Relaxed surfaces of Zr2Pd (I4/mmm)

Miller indices refer to the conventional cell with roughly a = 3.3 Å, c = 10.9 Å. A slab's termination, or an adsorbate's site, needn't be the most stable one. Unless it was free, the lattice is the bulk crystal's, which may come from another functional.

A (110) slab with O added as an adsorbate (1 O, 12 Pd and 24 Zr atoms), relaxed in RPBE with the first 18 atoms held:
37
Lattice="-7.1389 5.4744 0 -7.1389 -5.4744 0 0 0 22.1389" pbc="T T F"
Pd -9.519 0 6.31
Pd -4.759 0 6.31
Pd 0 0 6.31
Zr -11.898 -1.641 6.358
Zr -7.139 -1.641 6.358
Zr -2.38 -1.641 6.358
Zr -11.898 1.641 6.358
Zr -7.139 1.641 6.358
Zr -2.38 1.641 6.358
Zr -7.139 -3.74 8.601
Zr -9.519 -1.735 8.601
Zr -4.759 -1.735 8.601
Pd -11.898 0 8.614
Pd -7.139 0 8.614
Pd -2.38 0 8.614
Zr -9.519 1.735 8.601
Zr -4.759 1.735 8.601
Zr -7.139 3.74 8.601
Zr -2.402 -1.753 10.988
Pd -9.498 0.024 10.996
Pd -4.759 0 11.004
Zr -7.117 1.753 10.988
Pd -7.159 5.451 10.996
Zr -7.149 -1.763 11.055
Zr -11.86 -1.701 11.057
Zr -11.937 1.701 11.057
Zr -2.37 1.763 11.055
Pd -2.414 -0.232 13.226
Pd -7.104 0.232 13.226
Zr -4.829 -1.662 13.262
Zr -9.557 1.712 13.259
Zr -4.69 1.662 13.262
Zr -7.101 3.763 13.259
Pd -11.898 0 13.374
Zr -7.26 -3.869 13.465
Zr -9.397 -1.605 13.465
O -8.329 -2.737 14.685

A (110) slab with O added as an adsorbate (1 O, 12 Pd and 24 Zr atoms), relaxed in RPBE with the first 18 atoms held:
37
Lattice="-7.1389 5.4744 0 -7.1389 -5.4744 0 0 0 22.1389" pbc="T T F"
Pd -9.519 0 6.31
Pd -4.759 0 6.31
Pd 0 0 6.31
Zr -11.898 -1.641 6.358
Zr -7.139 -1.641 6.358
Zr -2.38 -1.641 6.358
Zr -11.898 1.641 6.358
Zr -7.139 1.641 6.358
Zr -2.38 1.641 6.358
Zr -7.139 -3.74 8.601
Zr -9.519 -1.735 8.601
Zr -4.759 -1.735 8.601
Pd -11.898 0 8.614
Pd -7.139 0 8.614
Pd -2.38 0 8.614
Zr -9.519 1.735 8.601
Zr -4.759 1.735 8.601
Zr -7.139 3.74 8.601
Zr -11.898 1.742 10.813
Pd -9.39 -0.086 10.914
Pd -0.129 -0.086 10.914
Pd -4.759 -0.056 10.953
Zr -7.132 1.725 11.042
Zr -2.386 1.725 11.042
Zr -7.112 -1.826 11.108
Zr -2.406 -1.826 11.108
Zr -11.898 -1.545 11.278
Zr -6.463 -4.268 13.224
Zr -10.194 1.207 13.224
Zr -4.759 -1.615 13.328
Pd -7.182 0.053 13.275
Pd -2.336 0.053 13.275
Zr -4.759 1.619 13.278
Zr -9.241 -1.933 13.378
Zr -7.416 3.541 13.378
Pd -11.898 -1.288 14.13
O -4.759 -3.443 14.253

A (110) slab with CO added as an adsorbate (1 C, 1 O, 12 Pd and 24 Zr atoms), relaxed in RPBE with the first 18 atoms held:
38
Lattice="-7.1389 5.4744 0 -7.1389 -5.4744 0 0 0 22.1389" pbc="T T F"
Pd -9.519 0 6.31
Pd -4.759 0 6.31
Pd 0 0 6.31
Zr -11.898 -1.641 6.358
Zr -7.139 -1.641 6.358
Zr -2.38 -1.641 6.358
Zr -11.898 1.641 6.358
Zr -7.139 1.641 6.358
Zr -2.38 1.641 6.358
Zr -7.139 -3.74 8.601
Zr -9.519 -1.735 8.601
Zr -4.759 -1.735 8.601
Pd -11.898 0 8.614
Pd -7.139 0 8.614
Pd -2.38 0 8.614
Zr -9.519 1.735 8.601
Zr -4.759 1.735 8.601
Zr -7.139 3.74 8.601
Pd -4.733 0.01 10.93
Zr -11.87 -1.764 11.006
Zr -2.388 -1.742 11.03
Pd -9.557 0.058 10.968
Zr -11.947 1.746 11.037
Zr -7.134 1.726 11.017
Zr -2.324 1.709 11.009
Pd -7.102 5.346 10.985
Zr -7.127 -1.679 11.14
Zr -9.44 -1.605 13.249
Pd -11.925 -0.086 13.231
Zr -4.664 1.633 13.197
Zr -9.579 1.685 13.248
Zr -7.193 -3.842 13.328
Pd -2.33 -0.117 13.325
Zr -7.111 3.728 13.297
Zr -4.844 -1.641 13.355
Pd -7.139 0.484 13.55
C -7.253 -1.621 13.785
O -6.345 -2.35 14.651

A (110) slab (12 Pd and 24 Zr atoms), relaxed in RPBE with the first 18 atoms held:
36
Lattice="-7.1389 5.4744 0 -7.1389 -5.4744 0 0 0 22.1389" pbc="T T F"
Pd -9.519 0 6.31
Pd -4.759 0 6.31
Pd 0 0 6.31
Zr -11.898 -1.641 6.358
Zr -7.139 -1.641 6.358
Zr -2.38 -1.641 6.358
Zr -11.898 1.641 6.358
Zr -7.139 1.641 6.358
Zr -2.38 1.641 6.358
Zr -7.139 -3.74 8.601
Zr -9.519 -1.735 8.601
Zr -4.759 -1.735 8.601
Pd -11.898 0 8.614
Pd -7.139 0 8.614
Pd -2.38 0 8.614
Zr -9.519 1.735 8.601
Zr -4.759 1.735 8.601
Zr -7.139 3.74 8.601
Zr -11.891 -1.741 11.039
Zr -7.141 -1.732 11.038
Zr -2.389 -1.736 11.039
Pd -9.526 0.009 11.014
Pd -4.762 0.014 11
Zr -11.906 1.735 11.038
Zr -7.143 1.74 11.035
Zr -2.372 1.731 11.039
Pd -7.137 5.439 11.009
Zr -7.136 -3.864 13.262
Zr -9.502 -1.639 13.274
Zr -4.778 -1.626 13.267
Pd -11.893 -0.03 13.326
Pd -7.149 0.041 13.333
Pd -2.377 -0.023 13.335
Zr -9.535 1.645 13.28
Zr -4.749 1.639 13.277
Zr -7.14 3.81 13.292
